Relaxed structures from a DFT study of these cases:
- Cu on Ga's site with added H near the interface of amorphous Al2O3 on amorphous InGaZnO4
- Cu on Ga's site near the interface of amorphous Al2O3 on amorphous InGaZnO4

They can include metastable forms and reference structures, such as a clean host or a free molecule. Learned potentials proposed many of the starting structures, and made any amorphous part.

A periodic cell (Al52CuGa19In20O158Zn20), relaxed in r2SCAN:
270
Lattice="11 0 0 0 11 0 0 0 25.6374" pbc="T T T"
O 7.587 9.466 0.206
O 0.287 9.893 0.243
Ga 8.296 3.721 0.315
In 2.57 3.903 0.503
Zn 6.952 0.234 0.666
Zn 3.568 0.482 0.655
O 5.694 7.181 0.665
Ga 5.693 5.282 1.058
O 8.968 5.289 1.101
In 10.945 6.102 1.15
In 3.557 7.471 1.1
O 1.376 7.684 1.135
In 9.416 9.057 1.053
O 5.854 3.189 1.173
O 3.84 5.345 1.316
O 3.102 2.143 1.629
O 9.073 2.613 1.602
Zn 10.97 2.854 1.642
O 3.349 9.768 1.586
O 0.418 0.936 1.752
Zn 1.473 9.604 1.851
O 0.938 4.423 2.166
O 5.821 0.234 2.321
O 9.655 7.494 2.513
O 8.813 10.552 2.473
Ga 5.785 2.057 2.559
O 6.382 5.51 2.839
Zn 8.445 5.77 2.966
Ga 10.391 0.242 3.103
O 4.243 7.651 3.116
Ga 2.837 1.921 3.415
Zn 8.84 2.801 3.504
O 0.42 9.669 3.513
In 4.271 9.818 3.492
O 1.069 6.654 3.737
O 7.144 2.019 3.826
O 4.581 2.591 3.897
Zn 4.966 4.616 3.913
Ga 1.33 4.807 3.963
Ga 10.74 7.919 3.953
In 7.391 10.862 4.142
O 2.885 0.264 4.161
O 9.389 4.473 4.227
O 1.648 2.928 4.346
In 6.023 7.26 4.258
Zn 2.881 7.05 4.375
O 6.043 9.324 4.418
O 10.095 1.391 4.507
O 3.2 5.103 4.57
O 7.919 6.789 4.958
Zn 1.598 10.089 5.095
O 2.956 8.746 5.254
O 6.18 4.16 5.449
Ga 5.745 2.343 5.489
O 8.757 9.989 5.488
Zn 0.117 2.822 5.62
O 10.597 8.02 5.748
O 0.829 4.782 5.9
In 8.333 4.886 5.946
O 6.617 0.829 5.984
O 5.053 6.791 6.098
In 2.785 3.877 6.317
In 9.79 0.425 6.528
O 4.184 2.248 6.628
Zn 0.186 6.419 6.646
In 8.609 8.151 6.559
O 0.808 10.582 6.792
O 9.722 2.556 7.036
Zn 2.744 0.781 7.148
Zn 5.734 5.299 7.143
In 3.896 8.208 7.053
O 1.501 2.378 7.159
O 9.33 6.229 7.403
O 4.186 10.314 7.393
O 7.398 4.303 7.723
O 1.654 7.422 7.678
In 6.371 10.745 7.724
O 7.025 8.729 7.809
O 4.065 4.485 7.932
Ga 0.875 9.128 8.03
O 8.469 0.36 8.199
In 8.043 2.481 8.559
Ga 4.443 2.563 8.571
In 0.146 3.057 8.682
O 10.15 9.027 8.713
O 6.081 1.753 8.765
Zn 8.345 5.51 9.044
O 3.349 1.111 9.144
O 6.082 6.033 9.211
Zn 1.668 6.151 9.169
O 4.242 8.263 9.16
O 1.978 9.851 9.306
Ga 3.888 10.162 9.326
O 9.356 3.823 9.63
Ga 4.54 5.221 9.669
In 6.332 8.081 9.723
O 10.903 1.294 9.788
O 1.56 4.149 9.751
O 5.752 10.286 9.895
Zn 1.634 0.588 10.043
In 9.381 10.938 10.06
Ga 9.957 7.942 10.219
O 4.402 3.467 10.284
O 8.296 7.111 10.287
O 3.172 6.144 10.38
O 0.29 6.75 10.463
Zn 6.168 1.04 10.748
O 8.071 1.502 10.666
Cu 3.429 7.912 10.984
Ga 2.709 3.339 11.075
O 9.804 9.412 11.397
O 2.171 1.635 11.643
In 9.322 2.914 11.644
O 3.208 9.716 11.712
In 1.17 5.676 12.009
Zn 7.919 6.397 12.138
O 5.717 7.927 12.054
O 5.098 1.498 12.281
O 0.092 3.733 12.343
O 8.319 4.599 12.413
O 5.84 6.459 12.363
Zn 3.613 0.389 12.531
O 2.787 4.402 12.546
O 10.106 1.122 12.791
O 2.686 7.208 12.76
Ga 0.898 1.419 12.994
Zn 4.078 5.729 12.987
Ga 2.224 9.002 13.16
Ga 9.718 9.135 13.24
O 8.25 7.966 13.277
O 0.441 8.423 13.582
Ga 5.866 2.297 13.701
O 7.707 2.289 13.731
Ga 6.532 8.54 13.742
O 1.872 10.926 13.733
O 0.246 5.747 13.873
Al 7.871 4.12 14.036
O 5.937 4.156 13.958
O 6.296 10.28 14.04
Al 0.064 4.025 14.177
O 1.002 2.526 14.395
In 9.243 1.211 14.81
Al 0.54 7.142 14.844
O 9.555 10.113 14.763
O 9.45 3.66 14.902
O 3.133 9.119 14.894
O 7.613 5.64 15.033
O 4.038 5.797 15.093
O 5.69 7.589 15.213
O 5.303 1.571 15.345
Al 5.803 5.456 15.269
Al 3.721 7.552 15.523
Al 2.076 10.466 15.518
Al 6.19 0.008 15.608
O 2.003 6.852 15.738
O 3.09 3.458 15.849
O 10.195 7.368 15.911
Al 2.447 5.096 16.039
Al 1.449 2.541 16.121
O 0.698 4.3 16.081
O 7.779 0.475 16.232
Al 8.568 6.627 16.226
O 2.32 1.01 16.278
O 8.132 8.424 16.34
Al 9.833 9.123 16.274
O 0.625 9.706 16.279
Al 4.604 2.835 16.436
O 10.571 1.906 16.572
Al 9.8 3.589 16.738
O 5.726 4.232 16.656
O 5.515 9.797 16.731
Al 6.487 8.231 16.887
O 9.005 5.181 17.222
O 8.03 2.924 17.302
O 3.994 7.709 17.349
O 6.88 6.455 17.373
Al 7.249 4.517 17.561
O 2.838 10.199 17.678
Al 7.865 1.253 17.805
O 2.542 5.266 17.825
O 4.341 2.012 17.947
Al 4.294 9.363 17.915
Al 1.093 9.649 17.986
Al 2.693 1.087 18.13
O 1.598 2.609 18.053
Al 2.733 6.91 18.369
O 10.169 9.182 18.352
O 10.372 3.554 18.526
O 1.391 8.023 18.543
Al 10.909 1.81 18.59
Al 1.179 4.339 18.629
O 6.478 0.558 18.668
O 6.662 8.55 18.697
O 0.911 0.223 18.79
O 9.315 0.867 18.751
O 0.158 5.8 18.88
Al 9.472 5.103 19.176
Al 7.23 6.861 19.156
Al 10.727 7.492 19.218
O 7.47 4.82 19.32
O 8.978 6.928 19.31
Al 5.144 1.564 19.491
Al 9.491 10.332 19.592
O 4.557 9.388 19.693
Al 6.392 10.01 19.813
O 3.372 0.929 19.879
O 3.458 6.77 19.967
O 1.889 4.262 20.337
O 0.469 1.92 20.412
O 5.967 6.441 20.361
O 6.024 2.845 20.459
O 8.024 10.16 20.485
Al 0.99 0.211 20.686
Al 6.197 4.668 20.775
Al 4.856 7.796 20.777
O 5.593 0.399 20.903
O 9.772 4.769 20.909
O 2.103 9.79 20.852
O 0.139 7.535 20.955
O 10.473 10.346 21.021
Al 3.773 10.531 20.958
Al 2.956 5.489 21.071
Al 1.291 3.01 21.459
O 6.214 8.818 21.481
O 4.39 4.594 21.636
Al 6.624 1.7 21.826
Al 0.047 5.836 21.768
Al 1.687 8.198 21.768
O 3.615 8.232 22.038
O 1.806 6.286 22.15
Al 7.622 9.637 22.131
O 8.298 2.354 22.243
O 7.222 4.869 22.298
Al 8.922 4.215 22.381
O 0.999 0.485 22.505
O 2.688 2.478 22.495
O 0.378 3.947 22.616
Al 10.626 10.243 22.839
O 3.876 10.957 22.759
Al 4.15 3.385 22.914
O 7.018 0.116 23.01
O 9.085 9.081 22.972
O 5.625 2.422 23.126
O 9.795 5.965 23.062
Al 2.463 0.869 23.3
O 0.785 8.87 23.268
O 5.043 6.432 23.616
Al 6.598 5.749 23.712
Al 4.148 7.894 23.661
Al 5.369 10.822 23.728
Al 9.28 7.469 23.759
Al 8.72 1.721 23.865
O 10.013 0.522 24.172
O 9.319 3.546 24.217
O 7.588 7.162 24.201
Al 0.109 3.906 24.326
O 5.361 9.121 24.254
O 4.056 3.462 24.685
O 2.825 8.02 24.78
O 2.149 0.514 24.954
Al 5.715 2.634 25.019
Al 1.046 8.381 25.011
O 6.691 4.593 25.097
O 5.207 0.801 25.212
O 7.51 1.943 25.168
O 1.004 5.122 25.203
O 10.274 7.65 25.217
Al 6.554 8.212 25.208
O 0.59 2.551 25.348
Al 0.449 0.718 25.509

A periodic cell (Al52CuGa19In20O158Zn20, charge +1, net moment 1 μB), relaxed in r2SCAN:
270
Lattice="11 0 0 0 11 0 0 0 25.6374" pbc="T T T"
O 7.583 9.47 0.229
Ga 8.305 3.74 0.313
O 0.286 9.907 0.259
In 2.584 3.928 0.489
Zn 6.943 0.241 0.662
Zn 3.559 0.506 0.653
O 5.716 7.187 0.69
Ga 5.703 5.294 1.083
O 8.975 5.31 1.115
In 3.576 7.487 1.09
O 1.388 7.697 1.145
In 9.414 9.067 1.067
O 5.863 3.206 1.191
In 10.948 6.125 1.155
O 3.848 5.361 1.331
O 3.106 2.175 1.63
O 9.075 2.642 1.618
Zn 10.978 2.883 1.633
O 3.352 9.787 1.59
O 0.422 0.964 1.755
Zn 1.474 9.615 1.852
O 0.927 4.455 2.194
O 5.839 0.258 2.352
O 8.809 10.573 2.491
Ga 5.796 2.084 2.582
O 9.645 7.52 2.565
O 6.391 5.53 2.888
Zn 8.45 5.787 2.97
Ga 10.382 0.285 3.094
O 4.272 7.665 3.118
Ga 2.838 1.976 3.413
Zn 8.827 2.842 3.508
O 0.41 9.707 3.516
In 4.286 9.841 3.48
O 1.06 6.7 3.773
O 7.139 2.05 3.871
O 4.586 2.636 3.915
Zn 4.977 4.646 3.958
Ga 1.338 4.848 3.974
Ga 10.738 7.967 3.997
O 2.921 0.319 4.143
In 7.379 10.874 4.143
O 9.34 4.508 4.271
Zn 2.88 7.099 4.346
In 6.016 7.285 4.314
O 1.658 2.962 4.384
O 10.094 1.442 4.503
O 6.033 9.345 4.454
O 3.204 5.147 4.585
Zn 1.624 10.173 5.036
O 7.894 6.836 5.063
O 2.972 8.819 5.2
Ga 5.717 2.35 5.512
O 8.752 10.009 5.505
O 6.142 4.176 5.555
Zn 0.092 2.898 5.65
O 10.641 8.091 5.812
O 0.826 4.825 5.897
O 6.566 0.819 5.992
In 8.297 4.922 5.993
O 5.01 6.814 6.156
In 2.765 3.901 6.314
In 9.726 0.514 6.491
In 8.64 8.188 6.631
O 4.141 2.229 6.652
Zn 0.256 6.454 6.7
O 0.804 10.719 6.721
In 3.84 8.245 7.034
O 9.699 2.593 7.061
Zn 2.694 0.811 7.19
O 1.479 2.435 7.196
Zn 5.687 5.33 7.26
O 9.399 6.229 7.411
O 4.126 10.278 7.484
O 1.72 7.606 7.593
In 6.319 10.746 7.737
O 7.415 4.369 7.822
O 6.981 8.727 7.82
Ga 0.746 9.225 7.823
O 3.965 4.46 7.967
O 8.416 0.376 8.17
In 8.015 2.494 8.575
Ga 4.401 2.557 8.583
O 10.053 8.987 8.575
O 6.042 1.742 8.762
In 0.201 2.996 8.782
Zn 8.546 5.45 9.055
O 3.292 1.061 9.195
O 5.814 6.057 9.197
O 4.093 8.246 9.321
O 1.833 9.687 9.313
Ga 3.837 10.144 9.433
Zn 1.99 7.491 9.546
O 10.905 1.135 9.682
O 9.407 3.745 9.686
Ga 4.281 5.23 9.701
In 6.3 8.021 9.691
O 5.735 10.248 9.896
O 1.619 3.882 10.003
In 9.313 10.908 10.011
Zn 1.59 0.436 10.136
Ga 9.926 7.921 10.129
O 8.29 7.041 10.212
O 4.446 3.459 10.288
O 0.341 6.834 10.395
O 8.009 1.452 10.646
O 3.034 6.198 10.616
Zn 6.101 1.012 10.751
Ga 2.875 3.097 11.201
Cu 3.726 7.866 11.342
O 9.784 9.382 11.298
In 1.078 5.256 11.617
O 2.183 1.458 11.697
In 9.197 2.787 11.734
O 3.247 9.737 11.692
O 5.801 7.883 11.97
Zn 7.952 6.388 12.117
O 5.043 1.535 12.282
O 0.04 3.473 12.342
O 5.906 6.418 12.31
O 8.361 4.597 12.391
O 2.806 4.296 12.573
Zn 3.629 0.357 12.701
O 10.072 0.962 12.785
Ga 0.844 1.389 12.995
Zn 4.149 5.531 13.095
O 3.25 7.403 13.16
O 8.292 7.981 13.201
Ga 9.777 9.145 13.159
Ga 2.281 9.057 13.253
O 0.515 8.384 13.441
O 0.341 5.659 13.584
Ga 5.878 2.32 13.689
O 7.731 2.294 13.658
Ga 6.579 8.524 13.711
O 1.864 10.913 13.788
O 5.946 4.179 13.943
Al 7.891 4.138 14.017
O 6.28 10.265 13.984
Al 0.098 3.992 14.148
O 1 2.474 14.399
Al 0.558 7.025 14.628
O 9.574 10.06 14.714
In 9.27 1.172 14.822
O 9.462 3.656 14.872
O 7.645 5.645 14.993
O 3.172 9.217 14.986
O 4.1 5.744 15.168
O 5.739 7.581 15.151
O 5.308 1.558 15.307
Al 3.714 7.537 15.302
Al 5.856 5.482 15.351
O 2.003 6.814 15.565
Al 2.085 10.476 15.613
Al 6.188 10.987 15.567
O 10.218 7.307 15.712
O 3.098 3.449 15.835
O 0.705 4.321 15.988
Al 2.476 5.101 16.007
Al 1.46 2.553 16.117
O 7.78 0.464 16.188
Al 8.614 6.594 16.179
Al 9.884 9.053 16.188
O 2.335 1.038 16.301
O 0.605 9.708 16.299
Al 4.605 2.813 16.425
O 8.188 8.372 16.355
O 10.579 1.904 16.556
O 5.773 4.166 16.645
Al 9.803 3.577 16.72
O 5.549 9.783 16.705
Al 6.507 8.209 16.858
O 9.013 5.171 17.201
O 8.063 2.896 17.282
O 6.849 6.413 17.322
O 3.984 7.694 17.25
Al 7.272 4.474 17.566
O 2.822 10.195 17.655
Al 7.88 1.224 17.781
O 2.514 5.278 17.787
Al 4.279 9.334 17.842
O 4.348 2 17.941
O 1.595 2.627 18.047
Al 1.078 9.63 18.013
Al 2.691 1.093 18.142
Al 2.772 6.913 18.326
O 10.203 9.146 18.393
O 10.374 3.552 18.51
O 1.411 7.998 18.533
O 6.49 0.549 18.646
Al 10.912 1.809 18.593
Al 1.191 4.346 18.641
O 9.328 0.841 18.729
O 6.676 8.52 18.668
O 0.922 0.228 18.792
O 0.158 5.789 18.898
Al 7.231 6.836 19.126
Al 9.479 5.092 19.184
Al 10.734 7.482 19.229
O 7.482 4.799 19.311
O 8.977 6.906 19.293
Al 5.155 1.553 19.481
O 4.559 9.378 19.64
Al 9.498 10.314 19.59
Al 6.394 9.991 19.777
O 3.375 0.928 19.878
O 3.483 6.756 19.933
O 1.913 4.258 20.334
O 5.979 6.428 20.345
O 0.475 1.928 20.413
O 6.027 2.836 20.459
O 8.023 10.143 20.466
Al 0.993 0.215 20.689
Al 4.862 7.79 20.741
Al 6.198 4.662 20.776
O 2.103 9.788 20.848
O 5.599 0.384 20.884
O 9.775 4.761 20.92
Al 3.784 10.517 20.938
O 0.131 7.535 20.966
O 10.47 10.359 21.026
Al 2.972 5.496 21.058
Al 1.307 3.013 21.459
O 6.208 8.811 21.46
O 4.402 4.601 21.642
Al 6.625 1.69 21.823
Al 0.054 5.833 21.774
Al 1.687 8.198 21.764
O 3.624 8.223 22.017
O 1.819 6.292 22.136
Al 7.617 9.631 22.113
O 8.297 2.357 22.25
O 7.219 4.871 22.305
Al 8.913 4.214 22.383
O 1.002 0.485 22.508
O 2.7 2.475 22.498
O 0.407 3.962 22.619
Al 10.624 10.247 22.837
O 3.883 10.948 22.753
Al 4.16 3.385 22.913
O 7.017 0.113 23.002
O 9.08 9.086 22.973
O 5.63 2.414 23.131
O 9.809 5.966 23.077
Al 2.472 0.863 23.293
O 0.783 8.872 23.273
Al 4.153 7.903 23.647
Al 6.6 5.755 23.719
O 5.046 6.44 23.65
Al 5.371 10.827 23.727
Al 9.287 7.477 23.761
Al 8.722 1.725 23.869
O 10.018 0.53 24.181
O 9.325 3.553 24.222
O 7.597 7.164 24.209
Al 0.115 3.925 24.323
O 5.367 9.125 24.257
O 4.072 3.474 24.687
O 2.833 8.037 24.78
O 2.15 0.524 24.953
Al 5.725 2.643 25.023
Al 1.051 8.396 25.013
O 6.702 4.602 25.113
O 5.212 0.804 25.223
O 7.516 1.95 25.179
O 1.009 5.136 25.217
O 10.274 7.664 25.234
Al 6.559 8.213 25.21
O 0.596 2.57 25.352
Al 0.45 0.734 25.503

A periodic cell (Al52CuGa19In20O158Zn20), relaxed in r2SCAN:
270
Lattice="11 0 0 0 11 0 0 0 25.6374" pbc="T T T"
O 7.58 9.484 0.208
O 0.281 9.908 0.214
Ga 8.298 3.753 0.308
In 2.566 3.946 0.491
O 5.701 7.18 0.638
Zn 6.95 0.253 0.688
Zn 3.551 0.543 0.677
In 9.415 9.092 1.044
Ga 5.685 5.296 1.077
O 8.96 5.331 1.086
In 3.574 7.516 1.077
O 1.387 7.718 1.121
O 5.834 3.223 1.167
In 10.945 6.139 1.169
O 3.83 5.389 1.296
O 3.065 2.2 1.638
O 9.081 2.663 1.6
Zn 10.986 2.879 1.63
O 3.339 9.81 1.582
O 0.391 0.954 1.723
Zn 1.461 9.65 1.831
O 0.925 4.461 2.164
O 5.807 0.284 2.337
O 9.632 7.542 2.516
O 8.784 10.599 2.452
Ga 5.796 2.115 2.572
O 6.383 5.553 2.857
Zn 8.432 5.817 2.949
Ga 10.358 0.299 3.087
O 4.296 7.7 3.08
Ga 2.83 2.023 3.438
Zn 8.852 2.879 3.506
O 0.392 9.726 3.483
In 4.257 9.883 3.486
O 1.039 6.713 3.662
O 7.167 2.078 3.804
O 4.586 2.678 3.882
Zn 4.986 4.691 3.979
Ga 1.325 4.875 3.958
Ga 10.724 7.976 3.951
O 2.871 0.352 4.145
In 7.368 10.922 4.131
O 9.348 4.557 4.248
Zn 2.858 7.115 4.244
In 6.014 7.322 4.305
O 1.617 3.014 4.354
O 10.104 1.467 4.482
O 3.196 5.193 4.539
O 6.013 9.39 4.453
O 7.92 6.902 4.98
O 2.932 8.825 5.102
Zn 1.57 10.178 5.056
Ga 5.684 2.431 5.513
O 6.172 4.227 5.52
O 8.762 10.084 5.481
Zn 0.095 2.98 5.647
O 10.64 8.13 5.742
O 6.553 0.895 5.926
O 0.838 4.941 5.881
In 8.269 5.001 5.956
O 5.045 6.829 6.138
In 2.767 4.063 6.366
In 9.767 0.559 6.503
O 4.111 2.351 6.573
In 8.659 8.248 6.571
Zn 0.288 6.573 6.742
O 0.818 10.749 6.758
In 3.838 8.306 6.915
O 9.684 2.654 7.004
Zn 2.716 0.966 7.082
O 1.453 2.543 7.151
O 4.088 10.423 7.275
Zn 5.626 5.406 7.414
O 9.401 6.325 7.373
O 1.715 7.729 7.639
In 6.326 10.849 7.663
O 7.417 4.483 7.789
O 7.017 8.829 7.758
O 3.954 4.535 8.005
Ga 0.826 9.344 7.993
O 8.402 0.442 8.143
In 8.057 2.587 8.492
O 6.047 1.953 8.62
Ga 4.373 2.777 8.566
O 10.111 9.101 8.667
In 0.225 3.065 8.787
Zn 8.543 5.547 9.026
O 4.163 8.343 9.002
O 3.298 1.231 9.1
Ga 3.855 10.257 9.178
O 5.905 6.077 9.324
O 1.974 9.81 9.438
O 10.914 1.123 9.506
O 9.415 3.822 9.624
Zn 2.313 7.551 9.597
In 6.262 8.129 9.579
O 5.646 10.478 9.749
O 1.671 3.854 10.012
In 9.326 10.939 9.993
Zn 1.626 0.608 10.1
O 8.348 7.079 10.213
Ga 9.991 7.932 10.169
O 4.547 3.463 10.419
Ga 4.638 5.368 10.429
O 0.49 6.975 10.417
Zn 6.057 1.337 10.521
O 8.04 1.53 10.588
O 3.082 6.267 10.735
Ga 2.877 3.02 11.19
O 9.79 9.413 11.343
In 1.276 5.377 11.601
O 2.197 1.401 11.718
In 9.155 2.904 11.681
O 6.13 8.452 11.668
Zn 7.528 6.428 11.978
O 3.687 9.316 12.057
O 10.929 3.735 12.186
O 5.423 6.051 12.157
Cu 4.556 7.694 12.235
O 5.341 1.162 12.277
O 8.101 4.616 12.381
Zn 5.42 10.242 12.388
O 2.811 4.176 12.595
O 10.14 1.105 12.798
Ga 0.971 1.278 13.066
Ga 9.896 8.994 13.135
O 8.437 7.752 13.267
Ga 2.361 9.061 13.343
Zn 4.282 4.964 13.44
O 3.269 7.254 13.464
O 0.594 8.272 13.497
Ga 5.944 2.103 13.69
O 0.601 5.608 13.723
O 7.802 2.246 13.785
Al 0.021 3.99 13.931
O 1.587 10.733 13.872
O 5.869 3.911 14.041
Al 7.783 4.113 14.038
O 6.418 10.1 14.148
Ga 7.154 8.443 14.34
O 0.987 2.575 14.351
Al 0.623 6.981 14.739
O 9.497 9.917 14.673
In 9.312 1.075 14.788
O 9.483 3.859 14.852
O 7.506 5.608 15.043
O 3.157 9.2 15.114
Al 3.691 7.485 15.319
O 5.724 7.555 15.285
O 5.344 1.447 15.363
O 4.131 5.68 15.383
Al 1.997 10.443 15.605
Al 6.211 10.938 15.701
Al 5.848 5.619 15.79
O 2.009 6.782 15.771
O 10.206 7.261 15.776
O 3.082 3.394 15.853
Al 1.413 2.518 16.102
Al 2.486 5.047 16.123
Al 8.641 6.463 16.129
O 7.853 0.304 16.247
O 8.047 8.266 16.189
Al 9.86 9.017 16.213
O 2.277 0.996 16.291
O 0.541 9.676 16.34
Al 4.607 2.743 16.412
O 0.717 4.256 16.357
O 10.546 1.862 16.452
Al 9.858 3.563 16.68
O 5.764 4.074 16.785
O 5.538 9.754 16.812
Al 6.395 8.142 16.992
O 8.084 2.79 17.248
O 8.942 5.104 17.227
O 4.033 7.676 17.336
O 6.714 6.344 17.376
Al 7.288 4.293 17.652
O 2.759 10.182 17.713
Al 7.912 1.146 17.796
O 4.323 1.913 17.927
O 2.609 5.222 17.889
Al 4.209 9.336 17.878
Al 1.038 9.592 18.041
Al 2.667 1.052 18.145
O 1.556 2.524 18.097
Al 2.769 6.889 18.349
O 10.12 9.077 18.366
O 10.313 3.472 18.529
Al 1.152 4.303 18.512
O 1.382 7.958 18.54
O 6.498 0.513 18.654
Al 10.901 1.772 18.688
O 6.761 8.467 18.72
O 0.847 0.16 18.845
O 9.335 0.798 18.765
O 0.121 5.739 18.823
Al 9.481 5.022 19.205
Al 7.221 6.751 19.174
Al 10.713 7.411 19.219
O 8.961 6.83 19.302
O 7.477 4.732 19.356
Al 5.133 1.496 19.48
O 4.576 9.34 19.648
Al 9.494 10.263 19.612
Al 6.398 9.95 19.802
O 3.358 0.873 19.89
O 3.456 6.762 19.972
O 1.845 4.251 20.301
O 5.947 6.373 20.355
O 0.445 1.876 20.474
O 5.998 2.79 20.451
O 8.019 10.139 20.497
Al 0.98 0.161 20.722
Al 6.148 4.608 20.799
Al 4.854 7.752 20.769
O 2.089 9.739 20.837
O 5.589 0.339 20.887
O 9.779 4.713 20.935
O 0.13 7.463 20.948
Al 2.936 5.454 21.032
O 10.465 10.288 21.046
Al 3.771 10.46 20.962
Al 1.294 3.011 21.446
O 6.222 8.763 21.461
O 4.364 4.551 21.615
Al 6.606 1.653 21.824
Al 0.066 5.78 21.799
Al 1.679 8.156 21.759
O 3.628 8.261 22.019
O 1.833 6.274 22.147
Al 7.603 9.611 22.138
O 8.271 2.337 22.244
O 7.191 4.849 22.301
Al 8.879 4.195 22.385
O 1 0.414 22.533
O 2.677 2.444 22.48
O 0.441 3.977 22.627
O 3.874 10.938 22.762
Al 4.13 3.356 22.908
Al 10.609 10.207 22.86
O 6.996 0.097 23.007
O 9.066 9.067 22.99
O 5.608 2.397 23.12
O 9.792 5.944 23.073
Al 2.462 0.847 23.301
O 0.762 8.816 23.259
O 5.029 6.43 23.571
Al 4.153 7.902 23.642
Al 6.581 5.753 23.71
Al 5.355 10.827 23.749
Al 9.282 7.453 23.767
Al 8.71 1.722 23.869
O 9.998 0.523 24.17
O 9.315 3.546 24.194
O 7.582 7.159 24.191
O 5.367 9.119 24.248
Al 0.102 3.937 24.323
O 4.048 3.469 24.674
O 2.832 8.042 24.762
O 2.15 0.539 24.963
Al 5.711 2.648 25.018
Al 1.046 8.38 25.005
O 6.688 4.599 25.09
O 5.2 0.812 25.228
O 7.505 1.955 25.174
O 0.99 5.154 25.206
O 10.265 7.657 25.229
Al 6.567 8.221 25.202
O 0.579 2.573 25.33
Al 0.439 0.74 25.49
